Relaxed surfaces of RbCsV2F6 (P63/mmc)

Miller indices refer to the conventional cell with roughly a = 6.1 Å, c = 20.6 Å. A slab's termination, or an adsorbate's site, needn't be the most stable one. Unless it was free, the lattice is the bulk crystal's, which may come from another functional.

A (11-27) slab (20 Cs, 120 F, 20 Rb and 40 V atoms, net moment 0.2 μB), relaxed in r2SCAN+U with the first 75 atoms held:
200
Lattice="10.6309 0 0 5.3154 29.7556 0 0 0 26.8083" pbc="T T F"
F 4.339 -0.001 11.429
V 3.544 1.94 11.464
F 3.363 14.763 11.537
F 13.386 25.684 11.6
V 14.175 27.613 11.638
F 14.97 29.528 11.646
F 5.51 10.685 11.717
Rb 10.631 10.685 11.717
F 9.655 21.597 11.788
V 8.859 23.513 11.796
F 8.07 25.441 11.834
F 3.363 6.606 11.897
V 3.544 19.429 11.97
F 4.339 21.371 12.005
Cs 8.859 6.762 12.059
F 5.315 2.692 12.248
Rb 10.631 2.692 12.248
F 7.973 17.57 12.248
F 13.289 17.57 12.248
Cs 7.087 28.378 12.437
F 11.607 13.769 12.491
V 12.403 15.71 12.525
F 12.583 28.533 12.599
F 7.876 9.699 12.662
V 7.087 11.627 12.7
F 6.292 13.543 12.707
Rb 5.315 24.455 12.779
F 10.436 24.455 12.779
F 11.607 5.611 12.85
V 1.772 7.527 12.857
F 2.561 9.456 12.895
V 7.087 3.444 13.032
F 12.583 20.376 12.958
F 6.292 5.386 13.067
Cs 7.087 20.532 13.121
F 2.658 1.584 13.31
F 7.973 1.584 13.31
Rb 5.315 16.462 13.31
F 10.631 16.462 13.31
Cs 3.544 12.393 13.499
F 14.97 27.539 13.553
V 14.175 29.48 13.587
F 8.678 12.548 13.661
F 8.07 23.469 13.724
Rb 5.315 8.469 13.84
F 10.825 8.469 13.84
V 8.859 25.397 13.762
F 9.655 27.313 13.769
F 4.339 19.381 13.912
V 14.175 21.297 13.919
F 8.678 4.391 14.02
F 13.386 23.226 13.957
V 8.859 17.214 14.094
F 9.655 19.156 14.128
Cs 3.544 4.546 14.182
Rb 5.315 0.476 14.371
F 10.631 0.476 14.371
F 7.973 15.354 14.371
F 13.289 15.354 14.371
F 6.292 11.553 14.614
V 7.087 13.495 14.649
Cs 12.403 26.163 14.56
F 7.268 26.318 14.723
F 2.561 7.483 14.786
V 1.772 9.412 14.824
F 11.607 11.327 14.831
F 5.121 22.239 14.902
Rb 10.631 22.239 14.902
F 6.292 3.396 14.974
V 7.087 5.311 14.981
F 7.876 7.24 15.019
F 7.268 18.161 15.082
V 1.772 1.228 15.156
F 0.976 3.17 15.19
Cs 12.403 18.316 15.244
F 2.136 10.377 7.631
F 14.113 19.686 7.577
F 6.298 14.475 7.739
Cs 1.892 3.268 8.31
V 12.395 20.107 8.344
V 7.081 16.066 8.397
V 12.416 12.009 8.493
F 6.345 17.952 8.456
F 7.121 3.449 8.572
F 6.466 9.632 8.74
F 2.594 13.889 8.663
F 10.418 28.782 8.756
V 7.489 7.861 8.895
F 12.441 24.98 8.937
F 8.113 6.003 9.019
Cs 3.493 16.879 9.043
Cs 7.188 25.264 9.031
F 9.774 2.248 9.137
F 10.562 20.633 9.083
Rb 15.82 29.374 9.094
F 2.864 5.788 9.171
F 7.67 28.106 9.217
V 8.833 4.042 9.346
Rb 5.212 21.017 9.303
F 8.629 16.983 9.389
F 4.28 1.911 9.522
F 10.897 12.887 9.541
V 8.867 29.671 9.531
F 4.498 23.911 9.593
Cs 3.482 8.744 9.678
V 14.107 25.639 9.671
F 13.468 27.662 9.702
F 8.807 8.988 9.849
Rb 5.295 13.104 9.92
V 8.948 21.52 9.903
F 9.609 23.493 9.858
Cs 7.03 0.929 10.067
F 10.683 4.761 10.086
F 13.14 19.708 10.189
F 7.924 19.797 10.175
Rb 5.334 4.847 10.253
F 6.301 15.948 10.264
F 1.949 0.986 10.443
F 2.541 11.89 10.379
V 7.087 17.917 10.388
Rb 10.846 26.789 10.549
F 6.375 7.793 10.563
V 12.399 13.859 10.554
F 11.654 15.802 10.596
V 7.108 9.797 10.706
F 7.324 22.555 10.736
F 5.112 26.613 10.663
F 7.84 11.727 10.781
V 1.775 5.647 10.893
F 11.637 7.622 10.949
Cs 12.411 22.842 10.937
F 2.646 3.777 11.219
F 8.068 3.793 11.235
F 5.296 18.676 11.154
Rb 10.598 18.625 11.318
Cs 8.933 14.587 11.376
F 5.334 14.276 15.393
F 7.998 29.135 15.45
F 13.165 29.118 15.372
Rb 10.714 14.42 15.609
Cs 8.849 10.136 15.711
F 9.652 25.286 15.667
V 8.884 27.28 15.713
F 3.321 10.396 15.754
F 13.398 21.185 15.822
F 14.855 25.075 15.807
V 14.137 23.135 15.916
F 5.52 6.296 15.954
F 9.63 17.209 16.007
V 8.851 19.116 16.058
F 3.361 2.193 16.17
Rb 10.477 6.291 16.216
V 3.578 14.993 16.217
F 8.09 21.109 16.168
F 2.689 13.119 16.339
F 4.382 16.978 16.351
Cs 8.915 2.3 16.534
F 7.981 13.087 16.48
F 10.624 28.06 16.559
F 11.661 9.402 16.736
Rb 5.311 28.087 16.654
V 12.417 11.335 16.76
Rb 5.327 19.835 16.758
F 7.796 5.266 16.914
V 7.141 7.287 16.937
F 6.138 9.004 16.946
F 12.554 24.1 16.857
F 10.408 20.129 16.974
Cs 6.965 24.28 16.955
F 1.038 1.261 17.097
V 1.755 3.283 17.086
F 12.705 15.97 17.225
V 12.443 28.889 17.273
F 6.143 0.908 17.415
F 2.923 4.856 17.386
F 10.731 12.143 17.386
Rb 5.412 3.635 17.519
Rb 5.261 11.942 17.511
F 13.067 26.906 17.574
F 8.203 27.019 17.598
Cs 3.45 7.954 17.733
F 8.779 7.96 17.711
Cs 7.294 16.023 17.654
V 14.183 25.174 17.741
F 4.353 23.248 17.783
F 10.825 4.143 17.861
F 8.072 19.234 17.966
V 8.975 21.091 17.991
F 4.374 14.95 18.124
F 14.08 29.56 18.083
F 9.746 14.629 18.195
V 3.625 16.832 18.229
Rb 10.541 25.427 18.21
Cs 3.441 0.003 18.307
F 2.775 11.003 18.339
V 8.954 12.877 18.251
F 9.262 22.936 18.461
F 5.11 26.033 18.5
F 4.281 18.491 18.88
F 7.269 12.816 19.161

A (11-27) slab (20 Cs, 120 F, 20 Rb and 40 V atoms, net moment 0.6 μB), relaxed in r2SCAN+U with the first 75 atoms held:
200
Lattice="10.6309 0 0 5.3154 29.7556 0 0 0 26.8083" pbc="T T F"
F 4.339 -0.001 11.429
V 3.544 1.94 11.464
F 3.363 14.763 11.537
F 13.386 25.684 11.6
V 14.175 27.613 11.638
F 14.97 29.528 11.646
F 5.51 10.685 11.717
Rb 10.631 10.685 11.717
F 9.655 21.597 11.788
V 8.859 23.513 11.796
F 8.07 25.441 11.834
F 3.363 6.606 11.897
V 3.544 19.429 11.97
F 4.339 21.371 12.005
Cs 8.859 6.762 12.059
F 5.315 2.692 12.248
Rb 10.631 2.692 12.248
F 7.973 17.57 12.248
F 13.289 17.57 12.248
Cs 7.087 28.378 12.437
F 11.607 13.769 12.491
V 12.403 15.71 12.525
F 12.583 28.533 12.599
F 7.876 9.699 12.662
V 7.087 11.627 12.7
F 6.292 13.543 12.707
Rb 5.315 24.455 12.779
F 10.436 24.455 12.779
F 11.607 5.611 12.85
V 1.772 7.527 12.857
F 2.561 9.456 12.895
V 7.087 3.444 13.032
F 12.583 20.376 12.958
F 6.292 5.386 13.067
Cs 7.087 20.532 13.121
F 2.658 1.584 13.31
F 7.973 1.584 13.31
Rb 5.315 16.462 13.31
F 10.631 16.462 13.31
Cs 3.544 12.393 13.499
F 14.97 27.539 13.553
V 14.175 29.48 13.587
F 8.678 12.548 13.661
F 8.07 23.469 13.724
Rb 5.315 8.469 13.84
F 10.825 8.469 13.84
V 8.859 25.397 13.762
F 9.655 27.313 13.769
F 4.339 19.381 13.912
V 14.175 21.297 13.919
F 8.678 4.391 14.02
F 13.386 23.226 13.957
V 8.859 17.214 14.094
F 9.655 19.156 14.128
Cs 3.544 4.546 14.182
Rb 5.315 0.476 14.371
F 10.631 0.476 14.371
F 7.973 15.354 14.371
F 13.289 15.354 14.371
F 6.292 11.553 14.614
V 7.087 13.495 14.649
Cs 12.403 26.163 14.56
F 7.268 26.318 14.723
F 2.561 7.483 14.786
V 1.772 9.412 14.824
F 11.607 11.327 14.831
F 5.121 22.239 14.902
Rb 10.631 22.239 14.902
F 6.292 3.396 14.974
V 7.087 5.311 14.981
F 7.876 7.24 15.019
F 7.268 18.161 15.082
V 1.772 1.228 15.156
F 0.976 3.17 15.19
Cs 12.403 18.316 15.244
F 2.134 10.374 7.635
F 14.121 19.666 7.579
F 6.314 14.467 7.741
Cs 1.896 3.265 8.309
V 12.398 20.101 8.338
V 7.082 16.067 8.395
V 12.416 12.008 8.493
F 6.346 17.954 8.457
F 7.127 3.451 8.575
F 6.467 9.63 8.74
F 2.594 13.889 8.663
F 10.419 28.783 8.756
V 7.491 7.861 8.894
F 12.441 24.984 8.935
F 8.121 6.002 9.022
Cs 3.49 16.886 9.036
Cs 7.186 25.257 9.03
F 9.775 2.251 9.141
F 10.562 20.634 9.088
Rb 15.821 29.37 9.095
F 2.861 5.786 9.177
F 7.67 28.106 9.218
V 8.837 4.043 9.349
Rb 5.21 21.007 9.296
F 8.629 16.982 9.389
F 4.281 1.911 9.522
F 10.897 12.886 9.541
V 8.868 29.67 9.531
F 4.5 23.914 9.594
Cs 3.484 8.756 9.689
V 14.108 25.64 9.671
F 13.468 27.664 9.703
F 8.808 8.985 9.851
Rb 5.294 13.112 9.922
V 8.948 21.52 9.902
F 9.609 23.496 9.858
Cs 7.029 0.924 10.07
F 10.686 4.762 10.087
F 13.142 19.71 10.191
F 7.925 19.797 10.179
Rb 5.335 4.85 10.257
F 6.3 15.948 10.263
F 1.949 0.987 10.443
F 2.542 11.889 10.378
V 7.087 17.917 10.388
Rb 10.844 26.777 10.539
F 6.376 7.79 10.561
V 12.4 13.858 10.554
F 11.653 15.801 10.597
V 7.108 9.796 10.706
F 7.324 22.556 10.737
F 5.113 26.615 10.663
F 7.84 11.725 10.782
V 1.776 5.647 10.896
F 11.638 7.615 10.947
Cs 12.411 22.834 10.926
F 2.645 3.778 11.22
F 8.07 3.793 11.235
F 5.297 18.675 11.157
Rb 10.6 18.623 11.306
Cs 8.934 14.588 11.372
F 5.341 14.289 15.39
F 7.998 29.136 15.45
F 13.164 29.119 15.373
Rb 10.726 14.4 15.614
Cs 8.861 10.134 15.703
F 3.344 10.365 15.744
F 9.652 25.287 15.667
V 8.884 27.28 15.713
F 13.399 21.185 15.823
F 14.854 25.077 15.807
V 14.137 23.136 15.915
F 5.523 6.292 15.96
F 9.633 17.212 16.008
V 8.852 19.119 16.056
F 3.361 2.192 16.171
Rb 10.496 6.31 16.225
V 3.582 14.989 16.218
F 8.09 21.111 16.168
F 2.71 13.114 16.342
F 4.375 16.983 16.349
Cs 8.916 2.303 16.533
F 7.966 13.105 16.497
F 10.625 28.059 16.561
F 11.656 9.378 16.732
Rb 5.312 28.084 16.65
V 12.434 11.316 16.766
Rb 5.321 19.846 16.758
F 7.795 5.268 16.916
V 7.143 7.284 16.933
F 6.145 8.994 16.923
F 12.554 24.101 16.858
F 10.407 20.131 16.975
Cs 6.965 24.279 16.952
F 1.037 1.261 17.096
V 1.754 3.283 17.085
F 12.704 15.957 17.232
V 12.443 28.888 17.272
F 6.142 0.905 17.414
F 2.923 4.851 17.389
F 10.716 12.139 17.409
Rb 5.41 3.635 17.52
Rb 5.263 11.876 17.492
Cs 7.278 16.061 17.592
F 13.066 26.907 17.574
F 8.203 27.019 17.598
F 8.773 7.954 17.71
V 14.182 25.174 17.741
Cs 3.444 7.982 17.755
F 4.353 23.248 17.782
F 10.823 4.145 17.856
F 8.07 19.234 17.963
V 8.974 21.092 17.991
F 4.39 14.958 18.124
F 14.079 29.559 18.08
V 8.96 12.832 18.243
F 9.672 14.612 18.213
V 3.623 16.832 18.229
Rb 10.54 25.426 18.21
Cs 3.438 0.002 18.308
F 2.806 10.958 18.361
F 9.26 22.936 18.463
F 5.11 26.034 18.5
F 4.286 18.49 18.879
F 7.338 12.494 19.177

A (10-12) slab (12 Cs, 72 F, 12 Rb and 24 V atoms, net moment 1.6 μB), relaxed in r2SCAN+U with the first 56 atoms held:
120
Lattice="6.1377 0 0 0 23.1717 0 0 0 30.9169" pbc="T T F"
F 1.378 22.466 12.545
F 4.76 22.466 12.545
V 0 20.885 12.624
F 3.069 13.81 12.74
Rb 3.069 2.135 12.913
F 1.534 7.928 12.913
F 4.603 7.928 12.913
Rb 0 13.721 12.913
F 1.534 19.514 12.913
F 4.603 19.514 12.913
F 0 2.046 13.086
V 3.069 18.142 13.202
F 1.691 16.561 13.281
F 4.447 16.561 13.281
F 0 10.433 13.413
Cs 3.069 10.715 13.355
V 0 0.112 13.863
V 0 8.487 14.199
F 0 21.371 14.666
Cs 3.069 21.488 14.929
F 1.378 4.079 15.016
F 4.76 4.079 15.016
V 0 2.532 15.112
F 1.366 0.96 15.188
F 4.772 0.96 15.188
F 0 6.709 15.275
Rb 3.069 6.709 15.275
Rb 0 18.294 15.275
F 3.069 18.294 15.275
V 0 10.885 15.437
F 1.366 12.457 15.361
F 4.772 12.457 15.361
F 1.378 9.338 15.533
F 4.76 9.338 15.533
Cs 3.069 15.101 15.62
F 0 15.217 15.883
V 0 4.93 16.351
V 0 13.305 16.686
F 0 2.984 17.136
Cs 3.069 2.702 17.194
V 3.069 18.447 17.347
F 1.691 20.028 17.268
F 4.447 20.028 17.268
F 0 11.371 17.463
F 1.534 5.489 17.636
F 4.603 5.489 17.636
Rb 3.069 11.282 17.636
F 1.534 17.075 17.636
F 4.603 17.075 17.636
Rb 0 22.868 17.636
F 3.069 22.779 17.809
V 0 15.703 17.925
F 1.378 14.122 18.004
F 4.76 14.122 18.004
F 3.069 7.994 18.136
Cs 0 8.276 18.078
F 3.062 4.42 8.316
F 1.123 10.331 8.541
Rb 0.008 4.981 8.564
Cs 6.06 13.082 8.639
F 2.894 12.761 8.701
V 3.075 2.447 9.014
V 2.719 10.867 9.568
F 3.077 0.704 10.008
Cs 0.004 0.655 10.223
F 4.442 3.353 10.348
V 3.072 4.932 10.318
F 1.658 6.462 10.301
F 4.454 6.499 10.279
F 1.718 3.341 10.365
F 2.963 9.136 10.614
F 0.001 20.675 10.602
Rb 6.058 9.141 10.716
F 4.337 11.692 10.672
V 3.042 13.344 10.703
F 1.651 14.883 10.687
F 4.476 14.852 10.662
Rb 3.07 21.042 10.812
F 1.594 11.887 10.933
Cs 0.002 17.605 10.91
F 3.072 17.687 11.159
V 3.052 7.328 11.615
V 3.072 15.749 11.946
F 3.081 5.367 12.356
Cs 6.137 5.119 12.522
V 3.073 20.843 18.606
V 3.05 6.06 18.934
F 3.071 18.91 19.36
F 1.598 1.532 19.601
V 3.044 0.081 19.847
F 1.646 21.726 19.846
F 4.337 1.726 19.87
F 2.954 4.26 19.926
Cs 0.001 19.121 19.877
F 4.484 21.756 19.87
Rb 6.07 4.416 19.962
F 0.002 15.776 20.017
Rb 3.071 16.036 20.013
F 1.706 9.999 20.084
F 4.447 9.986 20.094
F 1.645 6.91 20.231
F 4.458 6.876 20.249
V 3.068 8.409 20.194
Cs 0.004 12.621 20.313
F 3.076 12.761 20.532
V 2.716 2.538 20.984
V 3.075 10.857 21.414
F 2.896 0.649 21.847
Cs 6.059 0.327 21.939
F 1.339 17.279 21.903
F 4.805 17.278 21.905
F 1.129 3.067 22.023
V 0.003 15.998 21.979
F 3.067 8.949 22.196
Rb 0.012 9.076 22.229
F 1.452 14.641 22.261
F 4.695 14.641 22.264
V 3.073 13.336 22.48
F 1.727 11.78 22.659
F 4.419 11.781 22.663

A (10-12) slab (12 Cs, 72 F, 12 Rb and 24 V atoms, net moment 1.6 μB), relaxed in r2SCAN+U with the first 56 atoms held:
120
Lattice="6.1377 0 0 0 23.1717 0 0 0 30.9169" pbc="T T F"
F 1.378 22.466 12.545
F 4.76 22.466 12.545
V 0 20.885 12.624
F 3.069 13.81 12.74
Rb 3.069 2.135 12.913
F 1.534 7.928 12.913
F 4.603 7.928 12.913
Rb 0 13.721 12.913
F 1.534 19.514 12.913
F 4.603 19.514 12.913
F 0 2.046 13.086
V 3.069 18.142 13.202
F 1.691 16.561 13.281
F 4.447 16.561 13.281
F 0 10.433 13.413
Cs 3.069 10.715 13.355
V 0 0.112 13.863
V 0 8.487 14.199
F 0 21.371 14.666
Cs 3.069 21.488 14.929
F 1.378 4.079 15.016
F 4.76 4.079 15.016
V 0 2.532 15.112
F 1.366 0.96 15.188
F 4.772 0.96 15.188
F 0 6.709 15.275
Rb 3.069 6.709 15.275
Rb 0 18.294 15.275
F 3.069 18.294 15.275
V 0 10.885 15.437
F 1.366 12.457 15.361
F 4.772 12.457 15.361
F 1.378 9.338 15.533
F 4.76 9.338 15.533
Cs 3.069 15.101 15.62
F 0 15.217 15.883
V 0 4.93 16.351
V 0 13.305 16.686
F 0 2.984 17.136
Cs 3.069 2.702 17.194
V 3.069 18.447 17.347
F 1.691 20.028 17.268
F 4.447 20.028 17.268
F 0 11.371 17.463
F 1.534 5.489 17.636
F 4.603 5.489 17.636
Rb 3.069 11.282 17.636
F 1.534 17.075 17.636
F 4.603 17.075 17.636
Rb 0 22.868 17.636
F 3.069 22.779 17.809
V 0 15.703 17.925
F 1.378 14.122 18.004
F 4.76 14.122 18.004
F 3.069 7.994 18.136
Cs 0 8.276 18.078
F 3.065 4.421 8.314
F 1.123 10.33 8.541
Rb 0.008 4.987 8.563
Cs 6.061 13.082 8.64
F 2.894 12.761 8.702
V 3.075 2.449 9.011
V 2.719 10.867 9.567
F 3.076 0.701 9.993
Cs 0.004 0.652 10.225
F 4.442 3.35 10.344
V 3.073 4.932 10.316
F 1.659 6.46 10.3
F 4.454 6.498 10.279
F 1.718 3.339 10.358
F 2.963 9.135 10.614
F 0.001 20.676 10.601
Rb 6.058 9.147 10.72
F 4.337 11.692 10.672
V 3.042 13.344 10.703
F 1.651 14.883 10.686
F 4.476 14.852 10.662
Rb 3.07 21.038 10.813
F 1.594 11.886 10.933
Cs 0.002 17.603 10.911
F 3.072 17.688 11.159
V 3.052 7.328 11.616
V 3.072 15.749 11.947
F 3.08 5.365 12.354
Cs 6.137 5.121 12.525
V 3.073 20.843 18.606
V 3.05 6.059 18.929
F 3.072 18.911 19.356
F 1.599 1.532 19.6
V 3.044 0.081 19.847
F 1.647 21.727 19.846
F 4.336 1.728 19.87
F 2.953 4.26 19.922
Cs 0.001 19.115 19.895
F 4.484 21.757 19.869
Rb 6.073 4.448 19.982
F 0.001 15.778 20.013
Rb 3.071 16.048 20.035
F 1.704 10.002 20.085
F 4.445 9.99 20.094
F 1.651 6.903 20.221
F 4.45 6.871 20.241
V 3.066 8.409 20.198
Cs 0.003 12.644 20.307
F 3.075 12.764 20.532
V 2.716 2.539 20.98
V 3.073 10.861 21.407
F 2.897 0.654 21.846
Cs 6.06 0.325 21.939
F 1.343 17.289 21.903
F 4.8 17.288 21.906
F 1.133 3.067 22.021
V 0.003 16.002 21.983
F 3.064 8.96 22.199
Rb 0.009 9.248 22.315
F 1.459 14.639 22.266
F 4.686 14.638 22.268
V 3.073 13.336 22.481
F 1.722 11.774 22.66
F 4.423 11.773 22.664
